Relaxed structures: amorphous SiO2/HfO2 with an oxide layer of 75% Al and 25% Ta

Each slab has the added oxide between SiO2 below and HfO2 above. Learned potentials melted, quenched and relaxed it. DFT then relaxed only its middle, for up to 12 steps.

A slab (Al6Hf24O110Si24Ta2), relaxed in r2SCAN:
166
Lattice="10.5 0 0 0 10.5 0 0 0 29" pbc="T T F"
O 8.543 4.627 5.342
O 1.223 1.496 5.373
O 0.797 4.043 5.366
O 10.306 6.548 5.364
O 5.775 4.204 5.603
O 3.434 2.932 5.657
O 0.224 9.252 5.702
Si 10.056 5 5.846
Si 1.808 2.898 5.982
Si 1.114 0.074 6.154
Si 7.151 4.893 6.166
O 6.842 6.506 6.198
O 2.092 7.518 6.194
Si 0.482 7.724 6.246
O 2.669 10.062 6.207
O 4.549 8.046 6.504
Si 4.738 3.371 6.56
Si 3.081 8.616 6.842
Si 5.918 7.465 7.135
O 5.706 2.26 7.33
O 0.391 0.531 7.522
O 10.038 4.964 7.477
O 1.788 3.089 7.619
O 7.397 4.171 7.613
O 6.677 8.809 7.617
O 8.363 1.619 7.707
O 4.088 4.281 7.756
O 0.072 7.45 7.821
Si 7.131 2.637 8.097
Si 9.507 0.617 8.33
O 5.611 6.534 8.427
O 2.691 8.867 8.407
O 8.942 9.605 8.434
Si 2.647 4.184 8.492
O 1.87 5.605 8.481
Si 0.286 5.98 8.502
Si 7.537 9.067 8.962
O 2.308 0.777 9.726
O 7.09 2.629 9.722
O 7.633 7.62 9.713
O 9.762 1.041 9.849
Si 6.409 6.557 9.799
Si 2.869 9.738 9.776
O 2.743 3.483 9.934
O 7.033 5.142 10.148
O 10.313 5.901 10.061
O 6.922 10.086 10.059
O 4.41 9.839 10.224
Si 2.264 2.125 10.667
Si 6.687 3.737 10.828
O 5.243 6.941 10.829
O 2.082 8.893 10.912
Si 5.715 10.09 11.144
O 5.15 3.459 11.225
O 0.804 2.416 11.284
Si 10.149 1.28 11.382
Si 0.014 6.31 11.638
O 10.295 7.928 11.778
O 5.7 0.998 11.926
O 3.215 1.845 11.943
Si 0.962 9.007 12.072
O 0.363 10.482 12.106
Si 4.734 2.259 12.246
O 1.49 6.004 12.235
O 8.92 1.699 12.287
O 7.393 3.911 12.295
O 5.836 8.963 12.307
Si 5.558 7.367 12.354
O 9.379 5.607 12.595
O 6.941 6.603 12.735
Si 7.852 5.301 13.031
O 4.292 6.921 13.203
Al 2.587 6.87 13.259
O 1.778 8.534 13.459
O 4.886 2.758 13.759
O 8.468 9.848 13.765
Al 8.716 1.109 13.889
O 7.525 4.906 14.59
O 10.233 1.575 14.75
O 7.419 1.778 14.914
Hf 6.157 3.499 15.027
O 2.395 6.632 15.038
O 10.275 7.794 15.12
Ta 8.675 8.73 15.21
Al 1.474 8.178 15.295
O 7.587 7.289 15.52
Ta 0.299 2.973 15.827
O 9.475 4.181 15.843
O 4.737 4.726 15.949
O 1.873 4.057 15.959
Al 3.099 5.361 16.019
O 5.505 10.398 16.302
Al 6.872 0.955 16.419
O 8.356 10.091 16.457
Hf 8.621 5.89 16.672
O 1.769 9.081 16.655
O 6.217 2.802 16.915
O 0.4 2.5 17.61
O 9.139 7.572 17.689
O 7.039 5.506 17.828
O 3.104 5.667 17.802
O 10.454 5.436 17.919
O 3.192 0.285 18.131
Hf 5.156 4.303 18.074
Hf 5.096 9.868 18.127
O 7.058 0.622 18.186
O 3.408 3.201 18.21
Al 1.668 9.668 18.304
O 10.434 10.341 18.332
Hf 1.571 4.202 18.41
O 4.062 8.239 18.488
Hf 8.528 9.512 18.541
O 6.659 8.533 18.624
O 1.478 8.066 19.255
O 8.824 2.782 19.388
Hf 10.404 1.524 19.547
Hf 10.281 6.828 19.481
Hf 3.205 6.904 19.493
Hf 3.325 1.642 19.579
O 5.525 3.09 19.586
Hf 7.097 6.793 19.561
Hf 7.123 1.922 19.693
O 5.146 5.825 19.772
O 1.516 2.824 19.858
O 5.095 0.43 19.975
O 1.594 5.545 20
O 8.775 8.14 20.026
O 1.703 0.296 20.057
O 8.638 0.341 20.117
O 8.661 5.611 20.066
O 3.403 1.49 21.675
O 6.909 1.49 21.676
O 10.397 1.494 21.681
O 3.413 6.745 21.681
O 6.907 6.743 21.685
O 10.407 6.746 21.689
O 3.407 4.217 21.866
O 6.907 4.215 21.875
O 10.404 4.22 21.879
O 3.403 9.465 21.875
O 6.907 9.462 21.877
O 10.402 9.465 21.881
Hf 1.653 0.082 22.164
Hf 5.156 0.079 22.158
Hf 8.653 0.082 22.165
Hf 1.658 5.335 22.165
Hf 5.157 5.334 22.163
Hf 8.655 5.335 22.171
Hf 3.405 2.747 23.257
Hf 6.904 2.743 23.262
Hf 10.403 2.747 23.265
Hf 3.406 7.996 23.268
Hf 6.905 7.995 23.271
Hf 10.404 7.998 23.275
O 1.653 1.455 23.632
O 5.156 1.451 23.627
O 8.651 1.452 23.638
O 1.663 6.704 23.64
O 5.156 6.701 23.641
O 8.654 6.703 23.647
O 1.658 3.895 23.687
O 5.152 3.893 23.688
O 8.653 3.894 23.695
O 1.654 9.147 23.695
O 5.154 9.145 23.691
O 8.653 9.146 23.699

A slab (Al6Hf24O110Si24Ta2), relaxed in r2SCAN:
166
Lattice="10.5 0 0 0 10.5 0 0 0 29" pbc="T T F"
O 5.078 5.465 5.341
O 4.267 8.167 5.288
O 4.216 2.88 5.416
O 3.462 0.288 5.53
O 9.48 2.924 5.728
O 1.594 2.156 5.81
O 6.843 3.628 5.78
O 1.657 8.867 5.927
Si 5.261 3.991 6.041
Si 5.203 6.975 5.967
Si 3.259 9.254 6.038
Si 3.172 1.799 6.087
O 6.788 7.422 6.069
O 10.28 0.239 6.163
O 8.656 5.58 6.25
O 9.494 8.159 6.299
Si 0.085 1.847 6.359
Si 8.335 3.964 6.355
Si 0.212 9.227 6.65
Si 8.275 7.118 6.731
O 4.516 6.729 7.406
O 3.715 9.208 7.608
O 3.427 1.845 7.698
O 4.916 3.97 7.653
O 8.313 3.641 7.935
O 0.013 2.103 7.96
O 0.502 9.185 8.268
O 8.092 7.309 8.351
Si 3.869 7.798 8.406
Si 4.4 2.756 8.626
Si 9.313 2.744 8.829
O 2.362 7.375 8.834
O 5.733 1.923 9.021
Si 1.005 8.056 9.313
O 10.424 6.828 9.409
O 8.3 1.755 9.646
O 3.479 3.297 9.78
Si 8.871 7.154 9.774
O 4.626 7.906 9.822
O 10.115 3.61 9.946
Si 6.793 1.828 10.237
O 8.109 6.071 10.709
O 1.079 8.872 10.721
O 9.012 8.453 10.777
O 6.513 0.519 11.102
O 6.522 3.053 11.268
Si 3.262 3.574 11.325
Si 0.3 3.443 11.392
O 1.778 4.133 11.479
Si 4.583 7.867 11.457
Si 10.311 8.743 11.75
O 4.431 4.592 11.803
O 5.997 7.166 11.827
O 0.408 1.929 11.903
O 4.695 9.408 11.976
O 3.552 2.147 12.117
Si 7.35 6.373 12.122
O 3.282 7.26 12.165
Si 5.814 3.967 12.4
Si 6.027 10.194 12.38
O 9.892 4.273 12.473
O 0.343 7.444 12.653
O 10.06 9.953 12.749
O 6.909 5.008 12.858
O 7.234 9.444 13.016
O 8.352 7.004 13.242
Al 10.411 1.042 13.292
Al 2.057 7.423 13.364
Si 4.283 1.951 13.539
O 5.445 0.736 13.639
O 5.3 3.197 13.75
Si 9.896 3.731 14.014
Al 9.993 6.498 14.018
O 9.179 2.227 14.111
O 1.406 5.976 14.301
O 0.925 3.307 14.404
O 3.233 1.756 14.707
O 5.793 7.893 14.747
Hf 7.705 8.419 14.695
O 1.977 8.579 14.667
O 9.412 5.003 14.839
O 0.584 0.82 14.995
O 9.75 7.772 15.247
Al 6.273 0.83 15.363
O 7.753 10.377 15.358
O 3.677 6.265 15.511
Si 2.218 5.666 15.7
Ta 1.718 2.224 15.794
O 7.117 2.274 15.919
Hf 9.09 1.246 16.112
O 2.38 4.117 16.253
Hf 0.875 8.583 16.262
O 5.043 0.396 16.426
Hf 5.319 6.966 16.383
O 6.464 5.289 16.535
O 7.427 7.675 16.588
O 1.371 6.5 16.846
O 9.952 10.024 16.854
O 0.09 2.458 17.018
Al 6.81 3.625 16.991
O 2.809 1.808 17.435
O 8.462 4.125 17.398
O 2.347 9.336 17.568
Hf 8.127 6.229 17.694
O 5.002 8.372 17.91
O 8.407 1.037 18.048
Hf 4.094 10.3 17.996
O 4.271 5.224 18.165
Hf 3.081 3.658 18.331
O 0.113 8.096 18.338
O 6.124 3.055 18.54
Al 0.933 6.255 18.624
Hf 9.87 3.632 18.654
Ta 9.316 9.711 18.708
O 1.313 4.379 18.784
O 9.76 5.68 18.834
O 8.101 8.211 19.004
O 6.799 6.176 19.092
O 5.785 10.435 19.297
Hf 7.076 1.537 19.58
Hf 1.736 8.917 19.588
O 2.09 6.978 19.686
Hf 6.138 8.348 19.663
O 0.241 10.266 19.723
Hf 5.269 5.11 19.903
O 3.249 10.16 19.95
O 8.568 3.066 20.03
O 3.853 3.504 20.113
O 8.23 10.436 20.178
O 4.846 6.963 20.346
O 1.806 1.624 21.721
O 7.055 1.621 21.721
O 1.806 5.122 21.722
O 7.053 5.123 21.722
O 1.805 8.623 21.72
O 7.056 8.619 21.72
O 4.333 1.623 21.922
O 9.585 1.62 21.921
O 4.333 5.125 21.921
O 9.583 5.117 21.922
O 4.334 8.623 21.919
O 9.584 8.62 21.918
Hf 3.223 3.374 22.205
Hf 8.472 3.368 22.206
Hf 3.222 6.874 22.206
Hf 8.473 6.869 22.205
Hf 3.223 10.372 22.206
Hf 8.474 10.371 22.205
Hf 0.561 1.618 23.308
Hf 5.808 1.621 23.308
Hf 0.559 5.117 23.308
Hf 5.808 5.123 23.309
Hf 0.558 8.619 23.307
Hf 5.811 8.621 23.307
O 1.857 3.37 23.678
O 4.663 3.375 23.734
O 7.103 3.37 23.677
O 9.915 3.368 23.733
O 1.857 6.873 23.679
O 4.666 6.875 23.732
O 7.107 6.874 23.68
O 9.916 6.869 23.73
O 1.857 10.37 23.678
O 4.665 10.371 23.732
O 7.106 10.374 23.677
O 9.915 10.369 23.732

A slab (Al6Hf24O110Si24Ta2), relaxed in r2SCAN:
166
Lattice="10.5 0 0 0 10.5 0 0 0 29" pbc="T T F"
O 6.141 0.869 5.296
O 4.824 8.987 5.417
O 6.362 3.542 5.522
O 5.346 5.989 5.474
O 8.602 1.873 5.582
O 3.577 0.885 5.916
Si 7.016 2.098 5.923
Si 4.957 0.007 6.024
O 10.083 3.88 6.045
O 0.947 1.643 6.056
O 9.335 6.486 6.106
Si 5.143 7.518 6.084
O 1.465 5.712 6.15
Si 9.977 2.309 6.391
Si 5.979 4.816 6.452
Si 10.425 5.354 6.602
O 6.708 7.78 6.564
Si 2.174 0.802 6.737
O 1.809 9.721 6.708
O 3.753 7.246 6.947
Si 7.979 6.825 6.982
O 7.331 5.355 7.171
Si 2.366 6.455 7.301
O 6.782 2.084 7.535
O 5.356 10.391 7.621
O 5.014 4.557 7.732
O 1.222 7.476 7.846
O 9.706 1.882 7.938
Si 1.21 9.049 8.056
O 10.347 5.186 8.217
O 2.41 1.189 8.333
O 8.545 7.534 8.302
O 10.334 9.829 8.331
Si 6.513 0.741 8.392
O 2.702 5.34 8.428
O 7.905 10.429 8.411
Si 9.359 0.531 8.772
Si 4.13 4.897 9.049
O 2.093 9.395 9.401
Si 2.421 0.445 9.765
Si 10.424 4.903 9.835
O 4.62 6.248 9.787
O 6.164 1.153 9.923
Si 8.472 7.122 9.878
O 4.098 3.668 10.054
O 10.356 3.34 10.171
O 9.433 0.942 10.331
O 9.084 5.686 10.284
O 6.968 7.024 10.443
O 3.8 0.454 10.565
O 9.282 8.286 10.635
O 1.443 1.255 10.739
O 1.128 5.44 10.82
Si 0.009 1.965 11.004
Si 5.585 6.512 11.042
Si 5.168 1 11.178
Si 4.44 3.873 11.637
O 5.557 5.069 11.845
O 5.048 7.726 11.949
O 5.01 2.403 12.025
Si 9.378 8.616 12.212
O 5.597 10.348 12.239
O 3.063 4.33 12.347
Si 1.895 5.502 12.258
O 2.534 6.959 12.432
O 10.389 2.191 12.576
O 0.41 8.911 12.611
O 8.48 9.897 12.577
Si 5.091 8.982 12.926
O 8.702 7.332 13.051
Al 1.912 8.329 13.224
O 3.536 9.302 13.508
O 0.97 5.309 13.579
O 7.179 1.48 13.921
Al 8.395 0.223 14.062
Al 0.5 1.915 14.166
O 6.069 8.614 14.167
O 1.519 0.453 14.421
Al 3.184 0.15 14.704
O 4.27 1.493 14.666
Hf 7.705 7.647 14.668
O 9.724 0.94 14.926
O 1.378 8.38 14.936
O 1.185 3.206 15.073
Si 1.152 4.813 15.133
O 8.864 9.173 15.137
Al 0.146 9.868 15.249
Ta 5.998 1.811 15.255
O 2.515 5.447 15.881
O 7.081 6.125 15.873
O 6.471 3.452 16.036
O 10.382 5.381 15.994
O 6.492 0.351 16.257
O 3.319 10.006 16.354
Hf 2.201 8.307 16.734
O 0.483 9.639 16.975
Ta 6.973 4.848 17.267
O 8.629 3.787 17.542
O 3.937 7.336 17.53
Hf 3.078 5.394 17.836
O 4.898 1.761 17.894
O 1.412 4.164 17.928
O 5.079 4.831 17.853
O 1.277 6.829 17.907
Hf 10.148 5.201 17.964
O 8.628 0.959 18.14
O 1.389 1.284 18.113
O 8.326 6.243 18.087
Hf 6.667 0.242 18.238
Hf 3.295 0.46 18.229
Al 10.323 0.202 18.405
O 7.293 8.916 18.362
O 2.399 9.199 18.741
O 4.905 9.794 18.968
O 6.855 3.926 19.264
Hf 8.529 2.649 19.381
Hf 8.347 7.702 19.445
Hf 4.779 7.847 19.351
O 10.019 9.131 19.35
Hf 1.425 2.816 19.473
Hf 5.021 3.057 19.461
O 3.25 3.994 19.48
O 10.12 3.872 19.625
Hf 1.14 7.935 19.608
O 6.658 1.457 19.926
O 10.127 6.574 19.935
O 3.108 6.781 19.935
O 10.237 1.358 19.976
O 3.183 1.488 19.985
O 6.481 6.911 19.95
O 1.376 2.636 21.605
O 4.87 2.638 21.603
O 8.378 2.635 21.602
O 1.375 7.885 21.6
O 4.87 7.887 21.6
O 8.377 7.886 21.597
O 1.379 0.109 21.794
O 4.878 0.113 21.794
O 8.379 0.11 21.795
O 1.38 5.357 21.796
O 4.877 5.361 21.794
O 8.38 5.359 21.789
Hf 3.127 1.23 22.087
Hf 6.629 1.227 22.086
Hf 10.13 1.227 22.087
Hf 3.128 6.478 22.086
Hf 6.63 6.477 22.081
Hf 10.13 6.476 22.082
Hf 1.379 3.892 23.189
Hf 4.878 3.895 23.186
Hf 8.38 3.893 23.182
Hf 1.378 9.14 23.184
Hf 4.877 9.144 23.184
Hf 8.379 9.14 23.183
O 6.628 7.851 23.549
O 3.127 2.602 23.559
O 6.627 2.603 23.554
O 10.129 2.6 23.557
O 3.131 5.044 23.616
O 6.631 5.043 23.609
O 10.127 5.043 23.611
O 10.127 7.848 23.552
O 3.126 7.852 23.555
O 3.129 10.293 23.613
O 6.628 10.291 23.612
O 10.129 10.29 23.614

A slab (Al6Hf24O110Si24Ta2), relaxed in r2SCAN:
166
Lattice="10.5 0 0 0 10.5 0 0 0 29" pbc="T T F"
O 1.266 4.502 5.343
O 9.204 5.132 5.52
O 0.423 7.21 5.451
O 2.024 1.841 5.668
O 6.231 4.824 5.708
O 1.295 9.807 5.736
O 7.524 7.031 5.777
Si 0.225 5.643 5.907
O 9.134 9.117 5.891
O 6.347 9.361 5.858
O 3.734 3.728 6.052
Si 7.704 5.474 6.114
Si 2.143 3.384 6.172
Si 0.193 8.676 6.176
Si 7.675 8.526 6.338
O 3.873 10.435 6.26
Si 2.305 0.413 6.402
Si 4.957 4.532 6.736
Si 5.14 9.681 6.933
O 4.251 5.845 7.375
O 0.579 5.734 7.501
O 1.551 3.405 7.714
O 7.866 5.01 7.663
O 4.654 8.32 7.672
O 0.396 8.59 7.768
O 2.048 0.667 7.985
O 5.615 3.677 7.953
O 7.579 8.41 7.963
O 5.914 10.472 8.135
O 7.849 2.363 8.402
Si 7.139 3.821 8.482
Si 4.088 7.032 8.462
Si 1.022 4.642 8.626
O 2.556 7.418 8.812
Si 7.001 9.549 8.958
Si 1.189 8.236 9.116
O 8.255 10.484 9.416
Si 2.193 0.497 9.603
O 10.248 4.808 9.631
O 2.253 4.788 9.697
Si 8.192 1.563 9.786
O 4.905 6.683 9.772
O 0.006 7.483 9.941
O 1.763 9.48 9.947
O 7.129 4.437 9.971
O 3.619 0.931 10.277
O 6.36 8.764 10.299
O 1.104 1.349 10.374
O 9.387 2.306 10.555
Si 10.245 6.082 10.683
O 6.959 1.689 10.803
Si 5.569 7.504 10.99
Si 1.971 4.758 11.316
Si 0.246 2.149 11.45
Si 7.458 5.126 11.371
O 8.865 5.909 11.471
O 1.032 3.521 11.738
O 1.009 6.009 11.697
O 6.429 6.322 11.746
Si 3.995 1.197 11.857
O 3.383 4.93 12.05
O 5.123 2.376 12.213
Si 6.741 2.372 12.249
O 4.449 7.642 12.183
O 7.315 3.913 12.438
O 4.501 10.341 12.547
O 2.834 1.841 12.775
O 10.282 1.53 12.865
O 7.484 1.559 13.424
Ta 4.185 6.108 13.361
Al 3.58 2.848 14.037
O 4.823 4.302 14.035
Al 4.193 10.351 14.244
O 2.755 6.337 14.422
Hf 9.196 1.755 14.469
O 5.697 6.687 14.626
O 2.662 9.814 14.836
O 4.506 1.517 14.914
O 2.338 3.526 14.997
O 5.506 9.666 15.197
O 9.608 3.489 15.288
O 0.161 0.451 15.514
O 6.861 2.995 15.645
Hf 6.006 4.759 15.631
Al 6.134 8.107 15.607
O 0.376 8.568 15.635
O 7.867 8.335 15.703
O 8.136 0.477 15.762
Al 2.327 5.038 15.759
Si 1.412 9.845 15.764
O 8.036 5.603 15.899
Si 9.517 4.881 16.046
O 0.465 5.66 16.024
Hf 6.104 1.204 16.102
Ta 9.263 9.41 16.224
O 4.106 5.323 16.321
O 5.886 7.53 17.341
O 1.769 9.966 17.403
O 5.27 2.403 17.622
O 2.167 4.773 17.729
O 9.4 4.838 17.75
O 9.422 7.569 17.723
O 6.102 5.015 17.783
O 2.41 7.316 17.808
O 5.52 10.497 17.792
O 9.633 10.257 17.901
Hf 7.684 6.334 18.036
Hf 4.179 6.279 18.074
O 2.535 1.714 18.22
Hf 0.682 6.275 18.158
Al 0.935 0.846 18.349
Al 4.24 1.216 18.573
O 0.333 2.432 18.937
O 7.635 2.565 19.209
Hf 5.902 9.145 19.24
Hf 2.369 3.483 19.279
Hf 5.897 3.545 19.252
Hf 2.385 8.852 19.274
Hf 9.263 3.573 19.4
O 7.517 7.803 19.364
O 4.256 7.873 19.417
Hf 9.294 8.942 19.4
O 4.099 5.023 19.646
O 0.638 7.78 19.572
O 7.742 5.145 19.74
O 4.002 10.334 19.748
O 4.207 2.532 19.832
O 0.626 4.977 19.769
O 7.641 10.202 19.831
O 0.798 10.321 19.799
O 2.393 3.884 21.417
O 5.896 3.876 21.42
O 9.393 3.879 21.417
O 2.388 9.13 21.417
O 5.894 9.127 21.422
O 9.384 9.13 21.42
O 2.393 1.154 21.619
O 5.893 1.151 21.625
O 9.391 1.155 21.621
O 2.391 6.407 21.603
O 5.89 6.401 21.61
O 9.388 6.404 21.607
Hf 0.64 0.04 21.906
Hf 4.141 0.04 21.913
Hf 7.642 0.037 21.914
Hf 0.639 5.289 21.895
Hf 4.139 5.287 21.901
Hf 7.64 5.285 21.901
Hf 2.393 2.626 23.003
Hf 5.895 2.622 23.007
Hf 9.395 2.625 23.005
Hf 2.389 7.87 22.996
Hf 5.891 7.868 23.001
Hf 9.389 7.869 22.999
O 0.644 1.474 23.434
O 4.142 1.474 23.439
O 7.644 1.472 23.442
O 0.642 3.915 23.368
O 4.14 3.914 23.372
O 7.645 3.913 23.375
O 0.641 6.719 23.423
O 4.138 6.718 23.427
O 7.64 6.716 23.427
O 0.636 9.159 23.371
O 4.136 9.158 23.375
O 7.639 9.157 23.38

A slab (Al6Hf24O110Si24Ta2), relaxed in r2SCAN:
166
Lattice="10.5 0 0 0 10.5 0 0 0 29" pbc="T T F"
O 4.432 2.27 5.271
O 1.666 3.479 5.388
O 6.175 0.134 5.557
O 9.395 3.806 5.615
O 7.003 2.709 5.689
O 8.606 9.774 5.94
Si 5.783 1.675 5.998
Si 3.135 2.977 6.004
O 7.207 5.324 6.231
O 6.801 7.912 6.213
Si 0.353 3.848 6.34
Si 7.929 3.869 6.342
O 0.163 8.031 6.263
Si 7.053 9.508 6.383
O 0.58 0.2 6.497
O 3.737 4.37 6.569
O 2.503 6.864 6.716
Si 10.016 9.482 6.68
O 2.725 1.775 7.01
O 0.433 5.36 6.956
Si 6.63 6.561 7.118
Si 0.928 6.899 7.169
Si 3.577 5.791 7.315
O 5.041 6.431 7.407
Si 1.262 1.297 7.5
O 0.365 2.667 7.486
O 5.627 1.62 7.633
O 8.175 3.65 7.928
O 6.676 9.743 7.956
O 9.646 9.429 8.248
O 7.392 6.573 8.563
Si 6.426 0.661 8.691
O 2.892 5.455 8.747
O 0.65 7.372 8.725
O 1.536 0.612 8.928
O 7.923 1.244 8.953
Si 8.255 2.811 9.326
Si 10.309 8.544 9.45
O 4.185 2.966 9.634
Si 3.483 4.438 9.924
O 5.504 0.696 10.029
O 9.67 3.248 10.034
Si 7.889 6.882 10.056
O 8.977 8.057 10.252
O 0.91 9.195 10.436
Si 1.479 0.233 10.49
O 8.624 5.54 10.498
Si 4.269 1.619 10.607
O 7.158 3.101 10.557
O 4.497 5.445 10.705
O 3.041 0.566 10.849
O 2.246 3.885 10.765
O 6.582 7.11 10.99
Si 9.614 4.467 11.136
O 0.48 0.914 11.514
O 0.398 5.212 11.727
Si 5.565 6.08 11.717
O 4.481 2.172 12.139
Si 7.282 3.566 12.124
Si 1.64 4.259 12.209
O 8.839 3.853 12.438
O 6.383 4.861 12.367
O 1.079 3.016 13.005
O 2.763 5.04 13.027
O 4.922 6.901 12.961
Al 0.492 1.407 13.16
O 6.904 2.501 13.307
O 3.408 8.918 13.658
Al 7.692 1.052 14.03
O 9.427 1.074 13.991
O 6.055 0.367 14.05
Hf 4.779 2.203 14.056
O 1.492 0.321 14.197
Si 4.261 7.651 14.186
Al 3.439 4.793 14.562
O 5.149 4.371 14.72
Si 2.737 9.984 14.717
O 3.055 3.122 15.089
O 3.307 6.573 15.068
O 3.903 0.513 15.244
O 0.767 5.683 15.322
O 5.332 8.168 15.32
O 0.373 2.622 15.484
O 7.963 4.358 15.552
O 7.856 0.454 15.786
O 5.83 2.249 15.912
O 2.374 8.928 15.924
Al 6.329 3.96 15.963
Hf 9.835 4.298 16.022
Hf 5.886 0.231 16.086
Ta 1.558 7.177 16.117
Hf 9.811 1.022 16.26
O 10.448 8.119 16.28
Al 1.937 2.567 16.372
O 7.577 7.594 16.424
Si 6.041 7.794 16.761
Al 9.113 7.411 17.124
O 1.18 0.931 17.216
O 9.215 2.695 17.273
O 3.265 1.977 17.511
O 1.567 3.974 17.467
O 9.524 5.7 17.475
O 5.775 9.223 17.525
O 5.402 6.631 17.648
O 5.748 4.072 17.742
O 2.083 6.704 17.887
O 9.199 0.309 18.131
O 5.857 1.103 18.131
Ta 4.666 2.592 18.439
O 9.188 7.803 18.816
Hf 1.977 0.564 19.045
Hf 1.8 4.819 19.218
O 3.538 9.492 19.209
Hf 9.088 2.442 19.261
O 7.924 4.063 19.33
Hf 5.566 5.565 19.314
O 3.825 4.101 19.414
O 0.892 9.381 19.364
Hf 9.111 5.667 19.488
Hf 2.28 7.949 19.531
Hf 5.597 10.15 19.493
O 0.026 4.058 19.632
Hf 9.081 9.614 19.636
O 3.994 1.425 19.927
O 7.189 9.171 19.869
O 0.45 1.471 19.962
O 7.244 6.441 19.982
O 0.692 6.542 19.991
O 3.895 6.698 19.978
O 7.607 1.327 20.054
O 2.178 0.045 21.605
O 5.68 0.049 21.605
O 9.186 0.045 21.606
O 2.177 5.295 21.606
O 5.676 5.298 21.604
O 9.186 5.296 21.606
O 2.178 2.573 21.801
O 5.674 2.576 21.798
O 9.175 2.574 21.803
O 2.174 7.823 21.805
O 5.674 7.825 21.801
O 9.172 7.822 21.804
Hf 0.426 1.46 22.089
Hf 3.926 1.462 22.088
Hf 7.424 1.464 22.09
Hf 0.424 6.71 22.092
Hf 3.923 6.713 22.09
Hf 7.423 6.712 22.092
Hf 2.177 4.047 23.19
Hf 5.675 4.048 23.189
Hf 9.178 4.047 23.19
Hf 2.175 9.298 23.191
Hf 5.675 9.298 23.19
Hf 9.175 9.297 23.19
O 0.427 0.09 23.563
O 3.925 0.093 23.561
O 7.427 0.092 23.56
O 0.427 2.901 23.613
O 3.927 2.901 23.615
O 7.423 2.902 23.614
O 0.428 5.341 23.565
O 3.925 5.343 23.563
O 7.426 5.341 23.561
O 0.423 8.15 23.615
O 3.926 8.152 23.616
O 7.421 8.151 23.618
